Relaxed structures: In3V on amorphous SiO2

The learned potential PET-MAD made the oxide and the electrode by melting and quenching. DFT then relaxed the atoms toward forces of 0.1 eV/Å.

A periodic stack of oxide and electrode (In40O68Si34V13), relaxed in r2SCAN:
155
Lattice="10.5 0 0 0 10.5 0 0 0 26.4179" pbc="T T T"
O 1.96 3.975 0.021
Si 5.533 1.858 0.102
Si 2.386 8.087 0.197
O 1.915 6.534 0.319
O 6.67 8.458 0.267
O 4.109 2.534 0.413
Si 5.202 9.209 0.411
O 9.141 9.611 0.417
O 8.448 3.964 0.631
Si 2.912 3.337 1.14
Si 8.052 8.673 1.135
O 6.596 2.175 1.271
O 1.986 9.037 1.454
O 8.869 7.348 1.673
Si 7.951 2.883 1.804
O 1.925 2.361 1.961
O 4.844 9.347 1.973
O 9.043 1.72 2.18
O 3.538 4.421 2.184
O 7.51 9.389 2.47
Si 6 9.514 3.05
Si 1.719 9.628 2.967
O 0.141 10.133 2.954
O 7.561 3.568 3.239
Si 9.153 6.98 3.224
Si 9.717 0.909 3.448
O 2.498 0.462 3.532
Si 1.879 1.99 3.539
O 5.982 0.466 3.729
O 10.326 5.888 3.703
Si 3.666 4.401 3.81
O 7.762 6.51 3.92
O 2.302 8.417 3.903
O 0.346 1.915 4.091
O 5.731 8.307 4.06
O 5.161 3.992 4.245
O 2.685 3.178 4.32
O 9.797 8.089 4.296
O 3.346 5.902 4.372
O 8.55 0.522 4.547
Si 6.673 3.583 4.615
Si 6.97 0.631 5.014
Si 2.859 7.338 4.987
Si 10.475 6.807 5.117
O 6.737 2.173 5.447
Si 7.731 6.204 5.531
O 7.251 4.674 5.668
Si 5.683 8.398 5.663
O 1.442 6.955 5.777
O 4.077 7.999 5.915
O 6.391 9.892 5.992
O 9.264 6.347 6.137
O 6.678 7.237 6.245
In 1.123 0.577 7.791
In 3.882 1.88 8.098
In 9.548 2.822 8.099
In 0.467 8.592 9.137
In 8.073 8.087 9.171
In 6.721 2.753 9.27
In 0.732 4.771 9.423
In 6.359 10.39 9.548
In 3.875 4.292 9.937
In 6.954 5.648 10.097
In 9.529 0.64 10.237
In 3.075 10.037 10.17
In 5.021 7.895 10.261
In 1.683 2.109 10.567
V 9.865 6.822 11.037
In 2.169 6.741 11.08
In 8.944 3.538 11.195
V 4.683 1.731 11.305
V 6.012 3.716 11.924
V 0.808 9.237 11.913
V 7.184 1.195 12.016
V 4.711 5.962 12.048
In 8.29 8.988 12.172
V 5.422 10.035 12.197
V 3.124 8.757 12.721
In 3.121 3.593 12.848
V 2.828 0.601 12.863
In 7.749 5.976 12.933
In 0.444 4.677 13.018
V 0.024 7.434 13.204
In 9.914 0.945 13.446
V 5.17 1.903 13.663
In 5.524 7.827 13.993
V 6.87 0.125 14.132
In 7.783 3.005 14.2
In 2.689 6.439 14.287
In 5.326 4.754 14.585
V 4.197 10.223 14.646
In 1.369 9.528 14.785
In 8.891 8.762 15.23
In 2.703 1.893 15.446
In 9.306 5.668 15.519
In 0.123 3.002 15.754
In 8.741 0.961 16.41
In 5.699 1.503 16.412
In 6.152 9.146 16.599
In 1.595 5.49 16.845
In 3.189 8.473 16.781
In 5.175 6.409 17.081
In 3.969 3.774 17.232
In 7.292 3.989 17.153
In 0.28 8.11 17.398
In 8.035 7.132 18.049
O 3.481 10.291 20.231
O 3.483 2.651 20.425
O 4.776 5.139 20.466
O 7.987 1.003 20.55
O 5.134 7.894 20.591
O 10.087 9.689 20.716
Si 3.093 1.193 21.038
O 5.95 2.855 21.02
Si 4.656 9.42 20.997
O 5.754 0.13 21.071
O 1.485 1.13 21.175
Si 4.543 3.67 21.162
Si 6.656 1.46 21.378
Si 5.059 6.454 21.417
Si 8.747 10.355 21.415
Si 0.52 0.018 21.813
O 7.684 9.309 22.08
O 6.367 6.008 22.347
O 3.781 6.515 22.433
O 9.69 0.655 22.527
O 3.837 1.192 22.512
O 4.084 9.148 22.496
O 4.002 3.969 22.684
O 7.213 1.688 22.9
O 1.312 9.614 22.885
Si 4.238 10.425 23.474
Si 3.719 5.336 23.557
Si 7.075 9.213 23.607
O 5.821 10.263 23.906
Si 6.433 6.213 24.006
O 6.419 7.822 24.027
O 2.301 5.396 24.336
Si 7.548 2.203 24.395
O 8.541 3.482 24.393
O 8.454 9.36 24.426
O 5.019 5.577 24.543
Si 1.561 9.866 24.468
O 3.073 10.489 24.616
O 7.668 5.73 24.978
O 0.302 0.199 25.077
O 6.121 2.479 25.132
O 1.57 8.487 25.274
O 8.342 1.19 25.382
Si 9.245 10.365 25.409
Si 8.765 4.614 25.544
O 10.307 5.209 25.527
Si 1.444 5.319 25.738
O 3.983 8.305 26.256
O 5.335 0.254 26.365

A periodic stack of oxide and electrode (In40O68Si34V13), relaxed in r2SCAN:
155
Lattice="10.5 0 0 0 10.5 0 0 0 27.2456" pbc="T T T"
O 1.619 5.897 0.108
O 3.816 0.002 0.199
O 2.873 3.592 0.73
O 5.482 8.59 0.981
Si 6.878 7.801 1.109
O 10.242 7.576 1.208
Si 0.716 6.298 1.403
Si 4.427 9.716 1.444
O 8.031 8.869 1.469
O 10.358 4.941 1.669
O 1.881 1.351 2.042
Si 9.486 8.68 2.142
O 3.178 8.905 2.089
O 10.248 10.108 2.107
Si 2.634 2.815 2.155
O 6.726 6.657 2.284
O 5.152 0.327 2.379
O 10.089 2.328 2.538
Si 0.444 0.934 2.729
O 1.644 6.77 2.661
Si 0.072 3.854 2.856
O 4.008 2.575 2.966
O 4.178 6.596 2.999
O 1.682 3.744 3.086
Si 2.932 7.643 3.069
Si 5.666 6.989 3.461
Si 4.752 1.287 3.611
O 9.235 8.098 3.649
O 5.785 8.626 3.775
O 9.871 4.559 4.097
O 0.695 0.496 4.29
O 6.011 1.898 4.455
O 2.826 8.317 4.542
O 3.834 0.409 4.616
O 8.735 1.918 4.749
O 7.466 4.169 5.132
O 5.932 6.655 5.055
Si 7.265 2.53 5.207
Si 9.028 7.987 5.259
Si 8.988 4.778 5.413
Si 6.039 8.294 5.378
Si 3.404 9.566 5.422
O 9.056 6.395 5.712
O 7.581 8.601 5.785
Si 0.574 10.345 5.774
O 10.185 8.97 5.868
O 4.794 9.013 6.165
Si 9.241 2.13 6.325
O 2.093 10.016 6.304
O 9.666 3.719 6.51
O 10.341 1.008 6.706
O 7.625 2.084 6.797
In 4.858 3.267 8.291
In 3.792 6.117 8.883
In 1.087 7.521 8.994
In 8.629 6.514 9.396
In 4.235 0.687 9.652
In 9.956 9.777 9.832
In 7.156 1.597 10.223
In 6.158 7.552 10.326
In 1.179 2.085 10.482
In 9.389 3.949 10.54
In 6.259 4.534 10.628
In 3.442 8.717 10.787
In 1.607 5.324 10.94
In 3.639 3.146 11.327
V 9.433 1.149 11.717
V 4.215 6.102 11.905
In 9.964 7.078 12.02
In 7.913 9.326 12.162
In 1.034 9.857 12.448
In 5.336 0.652 12.54
V 7.113 6.206 12.779
In 7.826 3.109 12.972
V 5.537 8.243 13.025
V 2.411 7.193 13.111
In 0.458 2.702 13.435
V 5.236 4.097 13.357
V 2.578 4.788 13.619
In 3.195 2.023 14.293
V 4.731 6.463 14.27
In 9.072 0.469 14.444
In 9.747 5.328 14.421
V 7.427 7.563 14.634
In 0.193 8.097 14.819
In 3.259 9.307 14.764
V 6.82 5.052 14.958
In 6.096 2.265 15.314
V 4.182 4.417 15.639
V 2.417 6.426 15.643
In 6.144 9.813 15.63
V 1.579 4.139 15.737
In 0.605 1.236 16.465
In 9.164 3.473 16.624
In 5.302 6.864 16.903
In 8.863 9.224 16.924
In 8.142 6.354 17.192
In 3.257 2.323 17.348
In 1.33 8.931 17.434
In 0.368 6.024 17.539
In 4.014 10.188 17.59
In 7.434 1.162 17.766
In 6.2 3.924 17.772
In 3.064 5.068 18.231
In 3.676 7.716 19.206
O 0.345 2.858 19.993
O 2.635 1.807 20.863
O 6.23 5.378 21.019
O 5.122 0.633 21.069
Si 1.036 1.803 21.087
O 0.509 0.267 21.154
Si 10.328 3.828 21.248
O 8.715 3.958 21.17
O 0.228 8 21.229
Si 4.074 1.829 21.571
O 4.734 3.282 21.567
O 0.4 5.331 21.558
Si 7.689 5.081 21.745
O 8.562 6.438 21.863
Si 10.168 6.7 22.051
Si 0.403 9.417 22.051
Si 5.444 4.559 22.242
O 0.511 2.773 22.324
Si 5.08 10.487 22.587
O 4.381 9.033 22.729
O 6.897 4.381 23.033
O 1.741 9.282 22.965
O 9.541 9.45 22.969
O 4.004 1.166 23.079
O 4.353 5.231 23.203
O 6.463 0.074 23.418
O 10.331 7.1 23.649
Si 3.086 8.788 23.712
O 3.013 7.233 24.148
Si 9.402 8.351 24.189
O 0.121 1.311 24.54
O 7.955 7.668 24.45
Si 4.048 6.053 24.569
Si 6.564 0.17 25.049
O 5.455 6.729 25.032
O 3.355 9.652 25.039
O 8.046 0.715 25.461
Si 6.709 7.636 25.491
O 9.834 9.286 25.468
Si 9.656 0.425 25.569
O 5.272 1.02 25.562
O 3.388 5.054 25.683
O 6.302 9.192 25.65
O 2.573 1.516 25.767
Si 1.016 1.945 25.798
Si 3.769 0.444 25.912
O 1.125 3.561 26.035
O 10.484 1.116 26.843
Si 2.263 4.518 26.752
O 7.188 7.088 26.939

A periodic stack of oxide and electrode (In40O68Si34V13), relaxed in r2SCAN:
155
Lattice="10.5 0 0 0 10.5 0 0 0 27.6322" pbc="T T T"
Si 2.434 5.066 0.242
Si 0.965 9.307 0.341
O 0.106 1.891 0.445
O 0.356 7.848 0.586
Si 10.242 6.368 0.691
O 0.919 5.255 0.807
O 5.872 8.071 1.243
O 3.287 4.186 1.325
Si 3.354 2.549 1.429
O 0.879 10.217 1.677
Si 0.611 1.313 1.893
O 9.184 6.404 1.891
O 4.626 1.915 2.182
O 2.012 2.059 2.202
O 6.48 10.46 2.43
Si 6.251 8.834 2.616
O 9.988 1.545 3.041
Si 5.692 1.2 3.168
O 7.62 8.139 3.215
Si 8.752 6.956 3.34
O 4.877 8.663 3.485
O 6.556 2.438 3.779
O 8.125 5.681 4.106
O 10.146 7.308 4.14
O 2.595 10.283 4.262
O 5.045 0.487 4.479
Si 4.099 9.654 4.525
Si 9.774 1.968 4.608
O 9.817 3.599 4.658
O 3.967 4.408 5.002
Si 8.836 4.769 5.24
O 1.606 5.543 5.206
O 8.324 1.597 5.343
O 0.502 1.243 5.368
Si 6.981 2.6 5.351
Si 0.418 6.659 5.447
Si 1.995 0.619 5.569
O 3.004 1.896 5.772
O 7.582 4.003 5.918
O 3.964 8.838 5.894
Si 4.033 3.096 6.018
Si 3.012 5.339 6.022
O 5.566 2.538 6.215
O 9.723 5.772 6.171
O 1.104 7.871 6.236
O 3.297 6.704 6.794
Si 2.61 8.391 6.794
O 2.014 10.094 6.802
O 3.269 4.072 7.182
In 9.75 2.07 8.589
In 5.822 6.245 9.174
In 2.729 8.872 9.335
In 3.72 4.182 9.484
In 10.321 9.866 9.663
In 7.523 0.63 10.012
In 3.959 1.316 10.042
In 5.451 9.179 10.34
In 9.178 4.036 10.652
In 1.454 5.12 10.956
In 1.027 1.876 11.096
In 6.165 3.459 11.101
In 7.522 6.592 11.373
In 3.883 6.833 11.497
In 1.179 8.12 11.78
In 8.664 9.15 12.212
V 5.747 0.868 12.348
V 8.322 1.873 12.431
In 2.941 10.311 12.447
In 3.373 3.177 12.734
V 10.022 6.095 12.797
V 0.126 3.768 13.125
V 7.978 4.441 13.099
In 5.693 8.65 13.337
V 5.465 5.49 13.373
In 0.104 0.701 13.705
V 6.183 2.842 13.882
V 7.464 0.497 14.066
In 2.208 5.973 14.213
V 7.651 6.809 14.247
V 8.868 2.748 14.784
In 10.205 8.136 14.817
In 4.57 0.815 14.948
V 9.828 5.185 14.931
V 7.13 4.706 15.47
V 5.494 6.633 15.465
In 1.272 3.017 15.57
In 4.268 4.01 15.595
In 3.413 8.672 15.823
In 6.886 9.124 16.123
In 9.33 0.386 16.46
In 6.783 2.082 16.693
In 2.41 0.761 17.041
In 8.2 6.717 17.027
In 9.319 3.694 17.405
In 0.765 8.989 17.362
In 0.634 6.087 17.451
In 3.425 6.293 17.554
In 5.844 4.711 18.029
In 5.195 0.24 18.115
In 2.787 3.435 18.27
In 5.88 7.88 18.841
In 8.166 5.39 19.648
O 7.52 1.082 20.591
O 9.922 2.292 20.847
O 10.03 10.119 21.052
Si 9.079 0.943 21.209
O 0.066 7.427 21.289
O 0.635 4.688 21.527
Si 10.332 3.335 22.015
Si 6.885 0.959 22.143
Si 10.298 8.853 22.074
O 5.934 10.135 22.101
Si 0.623 6.182 22.21
O 8.44 0.945 22.723
O 2.093 6.621 22.749
O 9.016 3.876 22.833
O 8.91 8.719 22.893
O 3.846 8.587 23.045
O 1.137 9.029 23.025
O 6.064 2.007 23.1
O 0.672 2.437 23.087
Si 5.208 9.394 23.375
O 10.101 6.135 23.474
Si 2.377 8.043 23.511
O 6.413 8.429 23.921
Si 9.373 4.833 24.109
Si 7.995 8.774 24.214
O 4.784 0.108 24.379
Si 5.382 1.625 24.55
Si 0.502 2.554 24.703
O 8.018 10.222 24.909
O 4.301 2.72 25.023
O 0.023 4.083 24.98
O 8.067 5.236 24.962
O 2.38 7.81 25.122
O 8.624 7.762 25.282
O 9.889 1.654 25.427
O 1.872 2.059 25.364
O 6.408 1.533 25.794
Si 3.099 2.771 26.112
Si 8.188 6.433 26.065
Si 7.318 0.284 26.254
O 4.648 8.061 26.401
O 2.607 4.269 26.464
Si 3.077 7.861 26.597
O 0.13 10.066 26.814
Si 9.91 1.012 26.906
O 6.835 6.773 26.856
O 6.601 9.536 26.935
O 9.399 5.992 27.01
O 8.37 0.836 27.332
Si 5.993 8.098 27.277
O 2.479 9.105 27.442
O 3.428 2.016 27.51
O 2.949 6.545 27.524

A periodic stack of oxide and electrode (In40O68Si34V13), relaxed in r2SCAN:
155
Lattice="10.5 0 0 0 10.5 0 0 0 26.7683" pbc="T T T"
Si 7.505 4.106 0.221
O 6.23 5.102 0.188
Si 4.696 5.538 0.485
O 2.823 2.147 0.741
O 0.272 2.931 0.695
O 8.87 4.85 0.672
O 8.821 9.694 1.048
O 7.291 2.903 1.294
O 0.867 5.461 1.256
O 4.556 6.933 1.309
Si 3.55 8.201 1.313
Si 10.225 4.311 1.363
O 4.053 4.398 1.428
Si 3.671 2.908 1.879
O 2.105 7.739 1.877
O 9.943 7.529 2.002
O 5.012 2.037 2.105
Si 0.864 6.776 2.212
O 4.144 9.377 2.247
Si 9.277 8.939 2.405
Si 6.498 2.425 2.623
O 9.934 4.125 2.956
O 2.7 3.053 3.163
O 7.924 8.852 3.288
O 10.411 9.659 3.313
O 7.334 1.254 3.419
O 6.282 3.605 3.734
O 0.87 6.219 3.748
O 7.184 6.334 3.698
Si 4.412 9.565 3.814
O 0.557 1.552 3.88
Si 7.008 7.899 4.189
O 4.833 0.571 4.255
Si 1.716 2.591 4.343
Si 0.024 4.922 4.253
O 5.515 8.477 4.279
Si 0.052 0.169 4.564
O 3.012 9.436 4.624
Si 7.76 1.099 5.01
O 1.022 3.895 5.019
O 9.109 0.307 5.241
O 9.292 5.374 5.202
Si 7.789 5.957 5.2
Si 6.496 3.478 5.343
O 2.592 1.724 5.38
O 7.866 2.622 5.568
Si 2.615 0.114 5.695
O 7.639 7.525 5.686
Si 5.133 0.976 5.823
O 1.029 10.262 5.822
O 6.757 4.946 5.949
O 6.64 0.371 5.963
O 5.271 2.599 5.981
O 3.953 0.219 6.688
In 4.928 8.091 8.132
In 1.974 7.334 8.426
In 0.626 4.071 8.666
In 8.28 3.474 9.079
In 4.628 5.072 9.089
In 7.751 6.436 9.229
In 10.046 8.159 9.748
In 8.557 0.22 9.779
In 2.798 2.524 9.819
In 5.7 2.526 10.148
In 5.776 10.095 10.252
In 2.288 5.532 10.794
In 3.119 8.865 10.765
In 5.589 7.006 11.106
In 9.908 5.237 11.425
In 9.338 2.26 11.643
In 0.69 10.481 11.611
In 7.002 4.569 11.826
In 8.33 8.25 12.211
In 3.916 1.172 12.251
V 1.547 2.853 12.332
V 0.925 7.617 12.412
V 4.097 4.422 12.65
In 7.188 0.672 12.865
V 3.453 7 12.898
V 5.199 8.975 13.073
V 1.658 5.087 13.461
V 2.425 9.262 13.57
V 5.961 6.503 13.858
V 2.887 2.967 14.205
In 9.968 3.427 14.338
In 9.489 6.324 14.339
V 0.151 8.859 14.285
In 6.126 3.639 14.484
In 0.906 0.967 14.626
V 3.996 5.492 14.863
V 1.824 7.164 14.983
V 4.567 8.112 15.09
In 7.436 8.824 15.055
In 4.284 0.528 15.205
In 6.957 1.537 16.124
In 1.593 4.558 16.293
In 6.24 6.006 16.605
In 2.21 9.341 16.609
In 4.376 3.254 16.805
In 9.742 2.042 16.936
In 10.06 7.854 16.881
In 8.89 4.957 16.963
In 2.129 1.591 17.389
In 3.54 6.766 17.445
In 5.628 9.389 17.43
In 8.428 10.044 17.845
In 1.032 6.181 18.726
O 4.938 4.006 19.8
O 2.638 2.272 20.811
O 7.517 3.332 20.77
O 10.353 3.292 20.882
Si 3.742 3.536 20.874
Si 6.08 4.09 21.032
O 2.447 4.573 21.07
O 8.982 1.114 21.249
O 10.406 9.205 21.316
Si 8.891 2.731 21.45
Si 1.424 3.289 21.383
O 6.404 5.615 21.504
O 8.608 7.045 21.642
O 4.932 3.423 22.047
Si 9.721 10.487 22.131
Si 9.583 8.151 22.291
Si 7.362 6.443 22.515
O 8.694 3.003 23.031
O 1.296 3.086 22.983
O 8.75 9.441 22.961
O 0.217 0.693 23.195
O 6.726 7.724 23.272
O 10.45 7.398 23.433
O 2.181 5.354 23.729
O 7.879 5.435 23.661
Si 1.22 4.143 24.184
Si 8.639 4.12 24.2
O 3.326 7.623 24.224
O 5.065 9.601 24.352
O 10.177 4.509 24.525
Si 6.386 8.61 24.583
Si 0.467 0.277 24.747
O 1.133 9.309 24.765
Si 2.712 6.298 24.909
Si 0.39 7.877 24.928
Si 4.202 8.524 25.233
O 7.829 3.561 25.485
O 7.424 9.416 25.48
O 9.574 0.261 25.558
O 1.404 1.249 25.582
O 1.898 3.694 25.569
O 5.555 7.643 25.615
O 1.355 6.817 25.655
O 3.775 5.639 25.919
O 9.602 8.099 25.868
Si 8.838 9.49 26.215
Si 1.569 2.491 26.579
O 3.409 8.857 26.597

A periodic stack of oxide and electrode (In40O68Si34V13), relaxed in r2SCAN:
155
Lattice="10.5 0 0 0 10.5 0 0 0 27.4189" pbc="T T T"
Si 0.944 5.671 0.183
O 1.579 1.39 0.385
Si 0.639 2.729 0.573
O 4.821 7.626 0.611
O 7.582 9.217 0.682
O 1.165 4.219 0.886
O 1.108 9.324 0.892
O 0.488 6.771 1.291
Si 5.836 4.713 1.437
O 7.088 5.814 1.594
O 4.349 5.321 1.668
O 10.079 2.466 1.785
Si 4.176 6.935 1.911
Si 1.205 8.082 1.939
O 2.72 7.569 2.198
Si 7.71 9.69 2.196
O 6.589 0.409 2.258
O 9.203 10.252 2.508
O 6.415 3.884 2.761
Si 7.557 5.084 3.008
O 9.079 4.565 3.079
Si 9.873 3.161 3.239
O 5.056 7.224 3.207
O 7.432 8.48 3.258
O 0.522 8.615 3.332
Si 5.787 0.651 3.617
Si 10.288 10.033 3.71
O 0.987 0.654 3.895
O 4.425 1.475 3.95
O 0.83 3.27 3.987
Si 6.388 7.484 4.055
O 5.375 9.668 4.125
O 8.993 2.232 4.222
O 7.236 6.091 4.23
O 6.844 1.177 4.712
Si 1.182 1.958 4.899
O 9.402 10.247 5.088
Si 3.981 1.297 5.543
Si 9.187 1.316 5.57
O 2.601 2.076 5.639
O 5.808 7.807 5.588
Si 5.26 9.331 5.722
O 3.868 10.197 6.006
O 0.128 1.81 6.129
Si 6.599 1.142 6.321
O 5.176 1.932 6.502
O 6.336 10.082 6.704
O 8.091 1.582 6.767
In 7.871 6.574 8.809
In 2.034 6.821 8.754
In 4.843 7.395 9.075
In 9.155 9.496 9.206
In 0.76 4.217 9.798
In 3.781 10.412 10.095
In 4.981 2.618 10.166
In 7.543 1.484 10.745
In 1.228 8.733 10.749
In 6.613 9.125 10.748
In 8.418 4.228 10.834
In 3.206 5.417 11.246
In 0.003 1.001 11.322
In 6.123 5.882 11.332
In 2.446 2.608 11.708
In 9.148 7.37 11.854
V 4.182 8.17 12.022
In 5.359 0.459 12.854
V 5.125 3.407 12.94
In 10.471 4.722 12.896
In 2.423 10.391 12.983
In 8.363 10.094 13.129
V 8.769 2.478 13.307
In 1.74 7.164 13.278
V 6.274 8.107 13.461
V 4.532 6.227 13.613
V 2.583 4.351 13.991
In 7.302 5.135 13.998
V 0.59 2.024 14.095
V 3.646 2.241 14.356
V 4.163 8.698 14.493
In 6.653 2.285 15.094
V 4.659 4.272 15.249
In 0.747 9.609 15.194
V 9.212 1.117 15.252
In 8.601 7.961 15.386
V 9.679 3.403 15.483
V 5.768 7.056 15.63
In 6.37 9.883 15.832
In 2.988 6.459 16.017
In 0.132 6.005 16.128
In 2.09 3.493 16.518
In 3.225 0.328 16.711
In 7.682 5.071 16.899
In 0.568 1.333 17.285
In 4.949 2.579 17.536
In 8.118 2.265 17.785
In 1.447 8.374 17.91
In 4.322 8.362 17.912
In 9.281 9.577 18.009
In 4.958 5.419 18.163
In 7.166 7.591 18.407
In 6.295 0.16 18.698
O 9.025 3.867 20.157
O 0.961 2.471 20.544
O 0.919 5.207 20.491
Si 0.079 3.821 20.782
O 2.147 0.041 21.494
O 2.177 7.676 21.544
Si 8.435 4.2 21.702
Si 1.611 6.109 21.712
Si 1.249 1.407 21.773
O 8.325 5.81 21.857
O 9.278 8.249 21.861
O 10.256 0.676 21.962
O 2.749 5.054 22.229
O 7.109 3.473 22.263
O 9.914 3.757 22.321
Si 2.051 9.127 22.356
Si 9.743 9.699 22.518
O 0.376 6.304 22.721
Si 9.34 6.806 22.653
O 2.033 2.439 22.86
O 4.548 3.227 23.106
Si 2.999 3.762 23.214
O 0.636 9.187 23.195
O 8.355 10.021 23.259
Si 6.114 2.951 23.467
O 3.106 9.308 23.57
O 6.465 1.367 23.718
O 8.903 6.7 24.204
Si 7.75 0.566 24.307
O 8.961 1.608 24.648
O 2.753 4.512 24.676
O 6.45 3.71 24.844
O 2.211 7.288 24.862
Si 2.67 8.862 25.076
Si 2.94 5.938 25.46
O 4.515 6.308 25.638
O 7.484 10.232 25.672
Si 9.047 6.397 25.786
O 1.634 9.883 25.834
O 6.47 7.924 26.039
O 4.013 8.892 25.964
Si 9.276 1.83 26.218
O 7.953 5.278 26.23
Si 7.101 3.905 26.306
O 10.438 5.77 26.338
Si 4.953 7.665 26.43
O 8.961 7.906 26.401
O 10.448 2.889 26.523
Si 7.668 8.87 26.55
O 7.929 2.57 26.776
O 9.882 0.421 26.856
O 2.415 5.919 26.991
Si 0.947 10.483 27.195
O 5.914 4.022 27.41

A periodic stack of oxide and electrode (In40O68Si34V13), relaxed in r2SCAN:
155
Lattice="10.5 0 0 0 10.5 0 0 0 25.2337" pbc="T T T"
Si 6.658 5.113 0.307
Si 3.911 6.237 0.442
O 9.053 2.878 0.497
O 3.047 4.9 0.823
Si 4.11 0.535 0.921
O 5.42 5.931 0.886
O 5.456 10.094 0.897
Si 0.415 7.401 0.952
O 9.297 7.566 1.01
O 8.044 10.252 0.98
O 0.693 5.811 1.06
O 0.994 3.13 1.302
O 3.465 7.542 1.255
O 2.83 10.117 1.267
O 7.841 5.268 1.413
Si 1.64 4.615 1.572
Si 10.003 2.63 1.784
Si 8.464 6.62 2.029
O 4.209 1.696 2.062
O 1.174 8.255 2.127
Si 2.737 8.722 2.061
O 9.863 1.068 2.309
Si 8.37 0.366 2.437
O 7.419 1.645 2.679
O 7.268 7.457 2.716
O 9.527 3.615 2.974
O 9.599 6.331 3.138
O 1.751 4.658 3.192
O 5.717 3.502 3.413
Si 4.525 2.331 3.534
O 3.517 9.042 3.471
O 8.024 9.786 3.627
O 3.523 6.546 3.909
Si 6.823 2.395 3.981
Si 7.379 8.332 4.071
O 3.15 2.733 4.29
O 5.561 1.416 4.478
Si 4.207 7.959 4.476
Si 9.511 3.627 4.594
Si 1.947 3.792 4.555
O 5.813 8.268 4.649
Si 9.728 6.568 4.72
O 8.1 2.816 4.926
O 0.525 3.077 4.976
O 0.792 6.974 5.042
Si 2.377 6.505 5.141
O 8.519 7.644 5.064
O 9.391 5.084 5.314
O 2.342 4.952 5.647
O 3.269 7.742 5.87
In 3.265 0.892 7.556
In 5.93 3.416 7.657
In 8.664 1.466 8.037
In 0.219 9.768 8.44
In 3.147 8.522 8.529
In 0.975 2.327 8.868
In 7.156 6.836 9.106
In 8.651 4.129 9.222
In 4.3 5.8 9.165
In 1.561 5.15 9.261
In 5.813 9.372 9.304
In 10.099 7.223 9.706
In 3.819 2.624 9.96
In 6.614 1.534 10.053
V 6.111 4.467 10.799
In 2.206 10.314 10.76
In 9.741 0.729 10.986
In 2.498 7.313 11.335
In 0.323 3.891 11.554
V 8.25 5.663 11.616
In 5.507 7.266 11.624
In 8.139 8.695 11.583
V 8.127 3.114 11.979
V 3.952 4.703 12.015
V 5.036 10.325 12.051
V 5.496 2.576 12.364
V 7.297 0.581 12.677
In 2.8 1.94 12.713
In 0.083 6.92 12.796
V 6.418 4.975 13.125
In 10.185 1.868 13.85
V 9.069 4.561 13.814
V 6.048 9.159 13.911
In 1.802 4.652 14.106
V 5.148 0.995 14.23
V 7.249 2.715 14.199
In 7.935 7.156 14.233
In 3.136 9.489 14.241
V 4.57 3.715 14.291
In 4.356 6.618 14.316
In 10.484 9.389 14.617
In 7.821 0.129 15.521
In 2.743 1.922 15.726
In 10.444 6.388 15.857
In 6.837 4.93 15.986
In 8.902 2.772 16.444
In 2.627 7.634 16.632
In 6.248 7.629 16.627
In 5.681 2.343 16.682
In 4.834 10.066 16.784
In 3.628 4.863 16.878
In 0.925 3.749 17.03
In 1.427 10.293 17.132
O 7.609 10.12 19.458
O 9.477 1.503 19.739
O 1.853 1.812 19.902
O 6.755 7.283 19.912
O 7.037 2.301 20.179
O 4.477 2.545 20.151
Si 8.015 1.01 20.297
Si 7.129 8.808 20.346
O 1.442 5.703 20.434
Si 0.331 1.88 20.544
O 5.925 4.755 20.589
Si 3.125 2.119 20.919
Si 5.82 3.143 20.853
O 0.16 3.403 21.148
Si 6.563 6.155 21.137
O 6.077 9.511 21.425
Si 1.381 4.421 21.506
O 8.277 8.627 21.537
O 0.421 0.728 21.653
O 2.664 3.459 21.722
Si 1.694 6.736 21.708
O 3.193 7.296 21.656
O 7.999 5.71 21.779
O 8.012 0.649 21.915
O 3.46 0.906 21.945
O 0.75 7.995 22.067
O 5.647 6.935 22.241
Si 7.408 9.709 22.427
O 5.665 2.882 22.47
O 1.421 5.483 22.767
Si 4.263 7.557 22.84
Si 0.37 0.528 23.231
O 8.042 2.911 23.299
Si 8.568 5.8 23.301
O 4.093 9.137 23.294
Si 3.36 0.102 23.352
O 9.247 7.213 23.537
Si 10.446 8.243 23.461
O 9.88 9.777 23.562
O 1.793 10.463 23.709
O 10.498 1.98 23.843
Si 6.54 2.679 23.818
O 9.653 4.666 23.793
O 7.079 9.346 23.96
O 3.882 6.619 24.107
Si 9.379 3.108 24.161
O 7.245 5.79 24.212
O 6.552 1.223 24.463
O 3.916 1.009 24.604
O 0.905 7.957 24.745
O 6.163 3.646 25.068
Si 6.781 10.334 25.22
